Relaxed point defects in LaO2 (C2/m)

Each is one defect in a periodic cell, named by the atoms that it adds and removes. Nearby atoms may have rearranged, and its site needn't be the most stable one. Unless it was free, the lattice is the bulk crystal's, which may come from another functional.

N in place of one O atom (La18NO35, charge -1), relaxed in r2SCAN:
54
Lattice="5.8886 4.1262 6.6308 4.3272 -6.1893 -6.6146 4.3272 6.1893 -6.6146" pbc="T T T"
O 8.744 2.097 -10.405
O 7.606 -2.056 -9.431
O 7.609 2.064 -9.433
La 10.011 2.012 -8.168
La 6.555 0.009 -8.136
La 6.578 4.119 -8.135
O 5.494 -2.062 -7.525
O 8.854 0 -7.491
O 5.498 2.058 -7.528
O 8.898 4.141 -7.526
O 6.564 -4.105 -5.699
O 6.542 0 -5.681
O 9.969 2.059 -5.682
O 6.555 4.11 -5.7
O 13.379 4.142 -5.668
La 5.483 -2.066 -5.078
La 8.884 0.003 -5.074
La 5.46 2.065 -5.099
La 12.29 2.07 -5.076
La 8.875 4.151 -5.08
La 5.52 6.19 -5.003
O 7.853 -2.064 -3.782
O 4.434 -0.003 -3.797
O 7.842 2.063 -3.79
O 4.408 4.093 -3.796
O 11.241 4.13 -3.782
O 7.863 6.181 -3.832
O 6.71 -2.065 -2.815
O 3.295 -0.001 -2.827
O 10.113 0.005 -2.805
O 6.7 2.07 -2.823
O 10.102 4.117 -2.812
N 6.728 6.197 -2.815
La 5.677 4.183 -1.555
La 8.989 6.19 -1.565
La 9.088 -2.063 -1.499
La 5.66 -0.003 -1.529
La 2.262 2.063 -1.519
La 9.061 2.061 -1.518
O 1.192 0.001 -0.929
O 7.997 -0.005 -0.913
O 4.574 2.042 -0.914
O 7.999 4.088 -0.88
O 8.01 8.289 -0.877
O 5.68 0 0.892
O 9.05 2.056 0.934
O 5.644 4.137 0.932
O 9.02 6.185 0.928
La 7.977 -0.005 1.544
La 4.557 2.035 1.536
La 7.958 4.12 1.54
O 6.917 2.054 2.833
O 6.924 6.187 2.84
O 5.78 2.072 3.804

N in place of one O atom (La18NO35, charge +1, atomic moments summing to 1.5 μB), loosely relaxed in r2SCAN:
54
Lattice="5.8886 4.1262 6.6308 4.3272 -6.1893 -6.6146 4.3272 6.1893 -6.6146" pbc="T T T"
O 8.765 2.014 -10.417
O 7.635 -2.061 -9.438
O 7.631 2.065 -9.445
La 6.592 4.136 -8.154
La 6.603 -0.013 -8.141
La 9.943 2.087 -8.117
O 5.5 -2.067 -7.526
O 8.92 -0.002 -7.525
O 5.57 2.071 -7.483
O 8.911 4.122 -7.521
O 6.56 -4.175 -5.701
O 6.565 -0.012 -5.688
O 9.95 2.076 -5.692
O 13.299 4.113 -5.734
O 6.588 4.189 -5.684
La 5.352 6.185 -5.222
La 5.475 -2.077 -5.085
La 8.876 -0.002 -5.066
La 12.269 2.046 -5.059
La 8.917 4.11 -5.089
La 5.544 2.078 -5.037
O 7.817 -2.083 -3.807
O 4.445 -0.006 -3.783
O 7.848 2.076 -3.771
O 11.239 4.125 -3.77
O 4.454 4.174 -3.781
O 7.804 6.189 -3.731
N 6.823 6.194 -2.924
O 6.691 -2.074 -2.825
O 3.307 0.005 -2.814
O 10.096 0.005 -2.815
O 6.722 2.086 -2.789
O 10.105 4.174 -2.796
La 9.007 -2.076 -1.566
La 5.667 0.003 -1.526
La 2.24 2.07 -1.547
La 9.063 2.068 -1.514
La 5.632 4.105 -1.48
La 9.189 6.195 -1.388
O 1.12 -0.007 -0.961
O 7.975 0.005 -0.911
O 4.58 2.067 -0.91
O 7.98 4.172 -0.905
O 7.95 8.194 -0.918
O 5.622 0.006 0.929
O 9.037 2.072 0.926
O 5.63 4.113 0.936
O 9.102 6.198 0.975
La 7.942 0.015 1.539
La 4.571 2.08 1.515
La 7.971 4.125 1.556
O 6.906 2.062 2.841
O 6.906 6.183 2.83
O 5.761 2.016 3.8

N in place of one O atom (La18NO35, charge +3, atomic moments summing to 1.5 μB), loosely relaxed in r2SCAN:
54
Lattice="5.8886 4.1262 6.6308 4.3272 -6.1893 -6.6146 4.3272 6.1893 -6.6146" pbc="T T T"
O 8.763 2.111 -10.525
O 7.755 1.999 -9.436
O 7.724 -1.928 -9.341
La 10.235 2.415 -8.592
La 6.457 0.026 -8.199
La 6.619 4.109 -8.154
O 5.461 -2.024 -7.581
O 5.493 2.048 -7.539
O 9.019 4.069 -7.468
O 12.236 2.134 -7.403
N 9.119 0.378 -7.232
O 9.497 1.258 -6.387
O 6.621 -0.054 -5.767
O 6.57 -4.088 -5.745
O 6.582 4.114 -5.701
O 13.421 4.099 -5.609
La 5.375 -2.04 -5.217
La 5.522 2.031 -5.093
La 5.529 6.201 -5.076
La 12.441 2.041 -4.988
La 8.812 4.207 -5.046
La 8.638 -0.345 -4.592
O 11.138 3.962 -3.863
O 4.425 0.006 -3.794
O 11.079 0.153 -3.786
O 7.916 2.031 -3.848
O 4.463 4.111 -3.763
O 7.805 6.204 -3.759
O 7.816 -2.481 -3.553
O 6.73 -1.644 -3.015
O 6.794 2.061 -2.857
O 3.303 0.019 -2.809
O 10.086 4.157 -2.82
O 6.683 6.238 -2.769
O 10.113 -0.033 -2.667
La 5.651 0.037 -1.496
La 2.287 2.082 -1.523
La 9.029 2.073 -1.504
La 5.733 4.074 -1.529
La 9.037 6.234 -1.491
La 9.172 -2.07 -1.361
O 1.242 -0.013 -0.883
O 4.643 2.088 -0.92
O 7.969 4.161 -0.877
O 7.986 -0.02 -0.838
O 8.976 2.096 0.922
O 5.557 4.19 0.92
O 5.591 -0.008 0.954
O 9.071 6.221 0.952
La 4.581 2.042 1.532
La 7.937 0 1.556
La 7.937 4.165 1.574
O 6.918 2.063 2.855
O 5.799 2.076 3.844

N in place of one O atom (La18NO35, atomic moments summing to 0.7 μB), loosely relaxed in r2SCAN:
54
Lattice="5.8886 4.1262 6.6308 4.3272 -6.1893 -6.6146 4.3272 6.1893 -6.6146" pbc="T T T"
O 8.76 2.069 -10.415
O 7.63 -2.055 -9.437
O 7.625 2.059 -9.443
La 6.59 4.12 -8.152
La 6.583 -0.003 -8.141
La 9.976 2.051 -8.137
O 5.503 -2.066 -7.533
O 8.892 -0.004 -7.5
O 5.522 2.06 -7.522
O 8.917 4.123 -7.537
O 6.576 -4.123 -5.712
O 6.561 -0.004 -5.688
O 9.967 2.069 -5.693
O 6.572 4.134 -5.707
O 13.359 4.13 -5.698
La 5.483 -2.071 -5.085
La 8.886 0.005 -5.074
La 5.493 2.067 -5.081
La 12.294 2.062 -5.073
La 8.899 4.124 -5.095
La 5.467 6.195 -5.11
O 7.849 -2.07 -3.796
O 4.442 -0.003 -3.795
O 7.846 2.067 -3.79
O 4.436 4.118 -3.796
O 11.246 4.128 -3.782
O 7.809 6.185 -3.77
N 6.788 6.189 -2.856
O 6.713 -2.067 -2.823
O 3.306 0.002 -2.823
O 10.112 0.003 -2.817
O 6.712 2.075 -2.816
O 10.107 4.136 -2.814
La 9.068 -2.068 -1.53
La 5.668 0.003 -1.535
La 2.251 2.065 -1.539
La 9.067 2.06 -1.522
La 5.658 4.139 -1.515
La 9.064 6.192 -1.498
O 1.177 -0.006 -0.949
O 7.988 -0.005 -0.919
O 4.584 2.068 -0.923
O 7.992 4.111 -0.898
O 7.986 8.263 -0.899
O 5.652 -0.004 0.899
O 9.046 2.065 0.926
O 5.638 4.126 0.925
O 9.053 6.191 0.933
La 7.969 0.004 1.533
La 4.577 2.055 1.519
La 7.971 4.126 1.539
O 6.921 2.057 2.831
O 6.921 6.186 2.826
O 5.781 2.053 3.798

N in place of one O atom (La18NO35, charge +2, atomic moments summing to 0.8 μB), loosely relaxed in r2SCAN:
54
Lattice="5.8886 4.1262 6.6308 4.3272 -6.1893 -6.6146 4.3272 6.1893 -6.6146" pbc="T T T"
O 8.787 2.101 -10.361
O 7.69 2.019 -9.369
O 7.887 -1.797 -9.238
N 8.807 -0.278 -8.233
La 6.308 0.08 -8.172
La 10.016 2.364 -8.161
La 6.56 4.148 -8.156
O 5.401 2.097 -7.556
O 5.519 -2.05 -7.544
O 8.876 4.201 -7.492
O 6.658 0.045 -5.789
O 9.911 1.934 -5.837
O 6.557 -4.089 -5.697
O 6.521 4.113 -5.707
O 13.412 4.076 -5.669
La 12.242 2.063 -5.154
La 5.514 -2.031 -5.103
La 5.497 2.061 -5.118
La 5.578 6.211 -5.07
La 8.917 -0.022 -4.957
La 8.826 4.256 -5.012
O 7.876 -2.076 -3.766
O 4.464 0.022 -3.814
O 11.29 0.061 -3.757
O 7.894 2.069 -3.789
O 11.199 4.062 -3.826
O 7.867 6.207 -3.845
O 4.498 4.161 -3.633
O 6.741 -1.974 -2.818
O 3.337 0.017 -2.834
O 10.153 -0.007 -2.793
O 6.771 1.92 -2.833
O 10.091 4.113 -2.821
O 5.457 6.08 -2.351
La 9.004 6.229 -1.602
La 9.138 -2.048 -1.485
La 5.701 -0.029 -1.517
La 2.278 2.047 -1.485
La 9.123 1.996 -1.494
La 5.866 3.727 -1.42
O 1.237 0.031 -0.895
O 8.057 -0.025 -0.894
O 4.581 1.957 -0.861
O 8.075 4.108 -0.911
O 7.948 8.28 -0.947
O 5.753 -0.011 0.884
O 9.086 2.077 0.932
O 5.672 4.19 0.867
O 9.049 6.251 0.944
La 8.019 -0.009 1.536
La 4.545 1.937 1.635
La 8.02 4.152 1.571
O 6.935 2.061 2.838
O 5.817 2.105 3.828

One interstitial H atom (HLa18O36, charge +1), loosely relaxed in r2SCAN:
55
Lattice="5.8886 4.1262 6.6308 4.3272 -6.1893 -6.6146 4.3272 6.1893 -6.6146" pbc="T T T"
O 8.775 2.029 -10.352
O 7.624 -2.042 -9.409
O 7.619 2.04 -9.401
H 8.95 0.004 -8.717
La 6.417 0 -8.15
La 10.066 2.217 -8.146
La 6.567 4.119 -8.145
O 8.911 -0.002 -7.746
O 5.474 -2.073 -7.515
O 5.453 2.058 -7.522
O 8.902 4.146 -7.51
O 6.571 -4.112 -5.691
O 6.607 0 -5.735
O 9.945 2.03 -5.736
O 6.553 4.113 -5.697
O 13.385 4.127 -5.665
La 5.483 -2.066 -5.074
La 5.476 2.059 -5.084
La 12.302 2.066 -5.054
La 8.868 4.126 -5.064
La 5.5 6.192 -5.087
La 8.903 0.001 -5.031
O 7.858 -2.046 -3.777
O 4.441 -0.001 -3.791
O 7.848 2.042 -3.78
O 4.449 4.146 -3.751
O 11.202 4.102 -3.789
O 7.802 6.185 -3.766
O 6.723 -2.019 -2.813
O 3.307 0.003 -2.817
O 10.094 0 -2.817
O 6.716 2.016 -2.813
O 10.08 4.12 -2.799
O 6.689 6.192 -2.766
La 9.093 -2.047 -1.496
La 5.656 -0.005 -1.504
La 9.059 2.023 -1.493
La 2.264 2.066 -1.523
La 5.743 3.976 -1.534
La 9.027 6.206 -1.51
O 1.194 0.007 -0.909
O 7.981 -0.012 -0.874
O 4.588 2.039 -0.891
O 8.004 4.093 -0.89
O 7.998 8.287 -0.889
O 5.62 4.163 0.877
O 9.033 6.196 0.942
O 5.625 -0.002 0.954
O 9.051 2.053 0.959
La 7.96 -0.005 1.569
La 4.559 2.06 1.565
La 7.971 4.124 1.564
O 6.907 2.075 2.842
O 6.914 6.189 2.84
O 5.777 2.07 3.82

One interstitial H atom (HLa18O36, charge -1), loosely relaxed in r2SCAN:
55
Lattice="5.8886 4.1262 6.6308 4.3272 -6.1893 -6.6146 4.3272 6.1893 -6.6146" pbc="T T T"
O 8.765 2.138 -10.382
O 7.613 -2.067 -9.406
O 7.632 2.073 -9.409
H 9.592 0.004 -8.503
La 6.5 0.021 -8.122
La 9.97 2.211 -8.074
La 6.534 4.129 -8.129
O 5.404 2.067 -7.56
O 5.494 -2.071 -7.521
O 8.859 4.198 -7.525
O 8.706 0.01 -7.386
O 6.552 -4.122 -5.684
O 9.984 2.077 -5.681
O 6.537 4.109 -5.69
O 13.425 4.109 -5.653
O 6.489 0.014 -5.646
La 5.482 -2.068 -5.082
La 8.861 0.007 -5.057
La 5.423 2.073 -5.121
La 12.305 2.062 -5.073
La 8.891 4.251 -5.059
La 5.621 6.183 -4.929
O 8.108 6.187 -4.039
O 7.849 -2.08 -3.77
O 4.399 0.005 -3.815
O 7.833 2.078 -3.785
O 4.407 4.038 -3.778
O 11.244 4.151 -3.776
O 6.706 -2.043 -2.809
O 3.261 -0.006 -2.843
O 10.127 -0.005 -2.807
O 6.691 2.039 -2.825
O 10.104 4.098 -2.809
O 6.107 6.186 -2.484
La 8.907 6.192 -1.665
La 5.701 -0.008 -1.57
La 9.116 -2.069 -1.495
La 2.23 2.033 -1.51
La 9.076 2.056 -1.539
La 5.631 3.977 -1.474
O 8.078 -0.013 -0.963
O 7.95 4.101 -0.953
O 1.196 -0.005 -0.903
O 4.539 1.977 -0.909
O 7.963 8.28 -0.931
O 5.842 -0.004 0.764
O 9.048 2.08 0.903
O 5.641 4.12 0.918
O 8.982 6.187 0.885
La 8.04 -0.011 1.518
La 7.952 4.135 1.521
La 4.577 1.929 1.566
O 6.92 2.031 2.834
O 6.926 6.188 2.823
O 5.793 2.095 3.816

One interstitial Zn atom (La18O36Zn, charge +2), loosely relaxed in r2SCAN:
55
Lattice="5.8886 4.1262 6.6308 4.3272 -6.1893 -6.6146 4.3272 6.1893 -6.6146" pbc="T T T"
O 8.73 2.112 -10.431
O 7.623 -1.998 -9.465
O 7.602 2.002 -9.473
La 6.601 4.026 -8.248
La 6.569 -0.007 -8.121
La 9.997 2.076 -8.123
O 8.87 4.125 -7.564
O 5.501 -2.083 -7.495
O 8.891 0 -7.53
O 5.514 2.072 -7.508
O 6.546 -0.008 -5.686
O 9.988 2.034 -5.707
O 13.356 4.161 -5.687
O 6.659 4.307 -5.691
La 5.486 -2.086 -5.092
La 8.884 -0.006 -5.091
La 12.287 2.047 -5.096
La 5.492 2.075 -5.101
La 8.916 3.991 -4.979
La 5.302 6.192 -4.837
O 4.461 -0.01 -3.866
O 7.859 -2.033 -3.766
O 7.84 2.024 -3.782
O 4.435 4.072 -3.797
O 11.225 4.163 -3.8
O 7.805 6.192 -3.73
O 3.339 -0.006 -2.874
O 6.728 -2.076 -2.804
O 10.125 -0.026 -2.796
O 6.707 2.069 -2.819
O 10.126 4.119 -2.786
O 6.683 6.197 -2.739
La 5.689 -0.009 -1.666
La 2.267 2.16 -1.642
La 9.101 -2.053 -1.486
La 9.06 2.056 -1.496
La 5.668 4.116 -1.503
La 9.053 6.184 -1.519
O 7.941 -0.026 -0.868
O 4.542 2.048 -0.945
O 8.002 4.106 -0.902
O 8.02 8.293 -0.909
O 1.476 0 -0.844
Zn 3.263 0.002 0.175
O 5.187 0 0.804
O 2.325 1.892 0.932
O 9.033 2.014 0.935
O 5.669 4.152 0.915
O 9.057 6.202 0.922
La 7.922 0.003 1.518
La 8.005 4.135 1.524
La 4.579 2.204 1.622
O 6.893 2.011 2.795
O 6.907 6.187 2.816
O 5.815 2.102 3.827

One interstitial Zn atom (La18O36Zn), loosely relaxed in r2SCAN:
55
Lattice="5.8886 4.1262 6.6308 4.3272 -6.1893 -6.6146 4.3272 6.1893 -6.6146" pbc="T T T"
O 8.647 2.081 -10.428
O 7.505 2.035 -9.46
O 7.533 -2.048 -9.416
La 9.839 1.99 -8.155
La 6.52 -0.094 -8.063
La 6.58 4.219 -8.098
O 5.256 2.071 -7.811
O 5.522 -2.14 -7.455
O 12.156 2.12 -7.466
O 8.83 4.145 -7.548
O 8.685 -0.021 -7.346
O 13.417 4.086 -5.763
O 6.401 0.049 -5.661
O 9.896 2.07 -5.673
O 6.54 4.111 -5.676
La 5.468 -2.108 -5.063
La 5.35 2.075 -5.087
La 8.908 4.176 -5.122
La 8.806 -0.005 -5.013
La 12.191 2.098 -5.029
La 5.447 6.159 -4.942
O 7.792 -2.1 -3.81
O 4.336 -0.039 -3.843
O 7.769 2.086 -3.823
O 4.314 4.079 -3.798
O 11.33 4.326 -3.822
O 8.99 6.171 -3.674
Zn 10.799 6.185 -3.081
O 10.326 3.6 -3.015
O 6.607 2.087 -2.884
O 6.664 -2.114 -2.827
O 3.235 -0.031 -2.833
O 10.107 -0.02 -2.811
O 6.359 6.171 -2.618
La 9.081 -2.143 -1.59
La 5.667 -0.011 -1.645
La 9.066 2.091 -1.609
La 2.209 2.006 -1.51
La 5.521 4.154 -1.525
La 8.495 6.17 -1.426
O 8.099 -0.022 -1.116
O 4.504 2.007 -0.944
O 7.838 4.022 -0.864
O 1.177 -0.003 -0.835
O 5.864 -0.02 0.621
O 9.076 2.056 0.802
O 5.576 4.098 0.935
O 2.25 1.968 1.01
O 8.909 6.178 1.001
La 8.134 -0.022 1.219
La 4.584 1.974 1.479
La 7.875 4.053 1.57
O 7.024 1.826 2.776
O 6.899 6.169 2.811
O 6.027 2.566 3.584

One interstitial Zn atom (La18O36Zn, charge -2), loosely relaxed in r2SCAN:
55
Lattice="5.8886 4.1262 6.6308 4.3272 -6.1893 -6.6146 4.3272 6.1893 -6.6146" pbc="T T T"
O 8.693 2.131 -10.455
O 7.548 2.009 -9.499
O 7.587 -2.053 -9.423
La 6.481 4.236 -8.153
La 6.513 -0.067 -8.137
La 9.743 2 -8.119
O 5.355 1.951 -7.797
O 8.795 4.155 -7.58
O 5.596 -2.148 -7.518
O 8.683 -0.051 -7.333
O 11.913 2.185 -7.299
O 6.42 0.027 -5.665
O 6.508 4.133 -5.703
O 13.463 4.067 -5.705
O 9.789 2.041 -5.608
La 5.366 2.078 -5.154
La 5.538 -2.127 -5.116
La 8.898 4.195 -5.133
La 8.801 -0.027 -5.001
La 12.134 2.124 -4.97
La 5.468 6.181 -4.945
O 4.357 -0.058 -3.874
O 11.331 4.328 -3.898
O 7.834 -2.125 -3.813
O 7.736 2.091 -3.844
O 4.362 4.072 -3.81
O 8.934 6.081 -3.693
O 10.397 3.532 -3.087
Zn 10.695 6.599 -3.061
O 3.255 -0.007 -2.864
O 6.572 2.102 -2.904
O 6.688 -2.125 -2.848
O 10.112 -0.041 -2.812
O 6.33 6.219 -2.621
O 9.903 8.218 -2.124
La 5.675 -0.008 -1.658
La 9.089 2.092 -1.656
La 9.038 -2.201 -1.515
La 2.253 2.013 -1.528
La 5.564 4.177 -1.531
La 8.486 6.342 -1.399
O 8.046 0.06 -1.13
O 1.203 0.043 -0.884
O 4.551 2.031 -0.936
O 7.876 4.05 -0.914
O 5.821 -0.04 0.595
O 9.226 2.076 0.682
O 2.317 1.96 0.99
O 5.615 4.098 0.95
O 8.931 6.216 1
La 8.133 0.047 1.24
La 4.692 1.959 1.502
La 7.938 3.97 1.504
O 7.163 1.821 2.457
O 6.912 6.146 2.813

One interstitial Zn atom (La18O36Zn, charge -1, atomic moments summing to 0.9 μB), loosely relaxed in r2SCAN:
55
Lattice="5.8886 4.1262 6.6308 4.3272 -6.1893 -6.6146 4.3272 6.1893 -6.6146" pbc="T T T"
O 8.694 2.115 -10.447
O 7.567 1.993 -9.473
O 7.564 -2.045 -9.412
La 6.522 4.202 -8.177
La 6.525 -0.076 -8.102
La 9.796 2.001 -8.142
O 5.275 1.99 -7.815
O 8.8 4.16 -7.583
O 5.557 -2.138 -7.472
O 12.047 2.185 -7.368
O 8.692 -0.051 -7.325
O 6.41 0.049 -5.665
O 9.855 2.043 -5.661
O 6.503 4.106 -5.717
O 13.469 4.098 -5.739
La 8.883 4.164 -5.151
La 5.512 -2.109 -5.082
La 5.351 2.083 -5.12
La 8.805 -0.012 -5.001
La 12.167 2.133 -4.986
La 5.482 6.165 -4.943
O 4.357 -0.034 -3.856
O 7.804 -2.088 -3.816
O 7.762 2.095 -3.833
O 4.343 4.083 -3.795
O 11.345 4.391 -3.849
O 8.9 5.997 -3.699
O 10.44 3.496 -3.112
Zn 10.713 6.353 -3.109
O 3.252 -0.004 -2.851
O 6.599 2.111 -2.894
O 6.676 -2.098 -2.831
O 10.111 -0.012 -2.806
O 6.334 6.216 -2.608
O 9.873 8.3 -2.536
La 9.05 -2.127 -1.552
La 5.668 0.007 -1.638
La 9.089 2.111 -1.637
La 2.239 2.015 -1.509
La 5.542 4.169 -1.517
La 8.493 6.297 -1.43
O 8.072 0.051 -1.117
O 1.186 -0.001 -0.918
O 4.536 2.03 -0.929
O 7.869 4.071 -0.89
O 5.856 -0.012 0.626
O 9.146 2.091 0.742
O 2.295 1.954 1
O 5.612 4.079 0.981
O 8.911 6.219 0.996
La 8.154 0.022 1.239
La 4.646 1.947 1.548
La 7.922 4.039 1.539
O 7.149 1.785 2.638
O 6.909 6.171 2.821

One interstitial Zn atom (La18O36Zn, charge +1, atomic moments summing to 0.9 μB), loosely relaxed in r2SCAN:
55
Lattice="5.8886 4.1262 6.6308 4.3272 -6.1893 -6.6146 4.3272 6.1893 -6.6146" pbc="T T T"
O 8.746 2.143 -10.461
O 7.642 -1.995 -9.489
O 7.603 2.001 -9.522
La 6.604 -0.003 -8.158
La 10.021 2.04 -8.171
La 6.587 3.972 -8.205
O 8.941 -0.007 -7.585
O 8.948 4.013 -7.577
O 5.467 -2.027 -7.474
O 5.499 2.019 -7.483
O 6.689 -0.011 -5.791
O 6.713 4.436 -5.763
O 10.025 2.006 -5.715
O 13.265 4.167 -5.681
La 5.437 -1.943 -5.066
La 8.946 -0.021 -5.117
La 5.47 1.925 -5.059
La 12.309 2.026 -5.115
La 8.946 3.976 -5.026
La 5.236 6.198 -4.878
O 4.528 -0.01 -4.037
O 7.827 -2.046 -3.833
O 7.839 2.028 -3.827
O 4.454 4.048 -3.82
O 11.219 4.146 -3.821
O 7.894 6.186 -3.752
O 6.706 -2.075 -2.853
O 10.146 0.017 -2.815
O 6.724 2.086 -2.842
O 10.122 4.098 -2.806
O 6.734 6.18 -2.809
O 3.028 0.003 -1.74
La 5.573 0.01 -1.744
La 2.259 2.223 -1.576
La 8.99 -2.038 -1.54
La 9.033 2.051 -1.513
La 5.729 4.143 -1.519
La 9.067 6.172 -1.535
O 4.626 2.176 -0.951
O 7.878 0.004 -0.918
O 8.052 4.111 -0.866
O 8.017 8.257 -0.932
O 0.992 0.009 -0.797
Zn 3.294 -0.001 0.229
O 5.285 -0.004 0.791
O 2.396 1.758 0.868
O 8.998 2.016 0.911
O 5.733 4.171 0.925
O 9.054 6.193 0.911
La 7.866 0.02 1.468
La 4.647 2.217 1.572
La 8.086 4.136 1.576
O 6.936 2.047 2.802
O 6.97 6.173 2.845
O 5.826 2.078 3.805

One interstitial Li atom (La18LiO36, charge -1), loosely relaxed in r2SCAN:
55
Lattice="5.8886 4.1262 6.6308 4.3272 -6.1893 -6.6146 4.3272 6.1893 -6.6146" pbc="T T T"
O 8.81 2.082 -10.435
O 7.657 -2.052 -9.411
O 7.695 1.97 -9.448
La 6.578 4.152 -8.255
La 6.589 0.038 -8.165
La 9.907 2.077 -8.095
O 5.603 -2.051 -7.659
O 5.416 2.105 -7.687
O 8.912 -0.009 -7.47
O 8.902 4.166 -7.519
O 12.069 2.066 -7.265
O 6.565 -4.145 -5.716
O 6.548 0.045 -5.743
O 6.54 4.104 -5.736
O 13.422 4.063 -5.702
O 9.864 2.09 -5.566
La 5.563 -2.057 -5.145
La 8.891 -0.014 -5.054
La 5.459 2.088 -5.122
La 8.852 4.165 -5.08
La 5.492 6.151 -5.105
La 12.23 2.083 -4.967
O 7.809 -2.013 -3.804
O 4.472 -0.048 -3.806
O 7.795 2.072 -3.816
O 4.454 4.119 -3.786
O 11.259 4.261 -3.77
O 7.735 6.071 -3.775
Li 10.697 6.715 -3.265
O 6.691 -2.097 -2.818
O 3.351 0.048 -2.825
O 10.111 -0.045 -2.808
O 6.656 2.061 -2.845
O 10.083 4.261 -2.836
O 6.63 6.204 -2.779
O 9.544 8.095 -2.654
La 9.034 -2.242 -1.555
La 9.12 2.084 -1.634
La 5.682 0.018 -1.512
La 2.268 2.029 -1.543
La 5.627 4.089 -1.487
La 8.834 6.251 -1.367
O 1.165 -0.036 -0.966
O 8.001 0.009 -1.001
O 4.584 2.029 -0.902
O 7.919 4.051 -0.896
O 9.28 2.068 0.67
O 5.714 0.038 1.037
O 5.631 4.085 0.974
O 9.024 6.193 1.01
La 8.169 0.066 1.377
La 4.563 2.061 1.64
La 7.983 3.948 1.567
O 7.464 1.913 2.665
O 6.922 6.14 2.83

One interstitial Li atom (La18LiO36, atomic moments summing to 0.9 μB), loosely relaxed in r2SCAN:
55
Lattice="5.8886 4.1262 6.6308 4.3272 -6.1893 -6.6146 4.3272 6.1893 -6.6146" pbc="T T T"
O 8.8 2.074 -10.432
O 7.667 2.027 -9.457
O 7.641 -2.044 -9.414
La 6.508 4.097 -8.231
La 6.595 0.03 -8.134
La 9.932 2.087 -8.12
O 5.553 -2.038 -7.621
O 8.919 0.007 -7.491
O 5.432 2.046 -7.546
O 8.875 4.141 -7.523
O 12.169 2.083 -7.371
O 6.563 -4.128 -5.732
O 6.575 0.027 -5.704
O 6.529 4.108 -5.729
O 13.428 4.087 -5.721
O 9.918 2.09 -5.617
La 5.552 -2.046 -5.118
La 8.895 0.004 -5.054
La 5.466 2.067 -5.073
La 8.828 4.126 -5.107
La 5.515 6.169 -5.093
La 12.248 2.102 -4.996
O 7.839 -2.053 -3.794
O 4.453 -0.036 -3.782
O 7.822 2.079 -3.795
O 4.442 4.135 -3.782
O 11.276 4.314 -3.768
O 7.812 6.148 -3.773
Li 10.476 6.364 -3.535
O 10.082 4.347 -2.861
O 6.709 -2.08 -2.817
O 3.314 -0.002 -2.814
O 10.109 -0.016 -2.801
O 6.691 2.065 -2.817
O 6.688 6.203 -2.786
O 9.821 8.068 -2.666
La 9.075 -2.162 -1.556
La 9.105 2.106 -1.589
La 5.67 -0.012 -1.51
La 2.26 2.044 -1.548
La 5.635 4.104 -1.508
La 8.891 6.221 -1.329
O 1.177 -0.029 -0.96
O 8.023 0.005 -0.984
O 4.59 2.027 -0.899
O 7.938 4.087 -0.87
O 9.203 2.081 0.779
O 5.691 -0.002 1.044
O 5.631 4.12 0.951
O 8.999 6.193 1.026
La 8.179 0.031 1.366
La 4.566 2.083 1.571
La 7.957 4.017 1.58
O 7.191 1.882 2.647
O 6.916 6.167 2.835
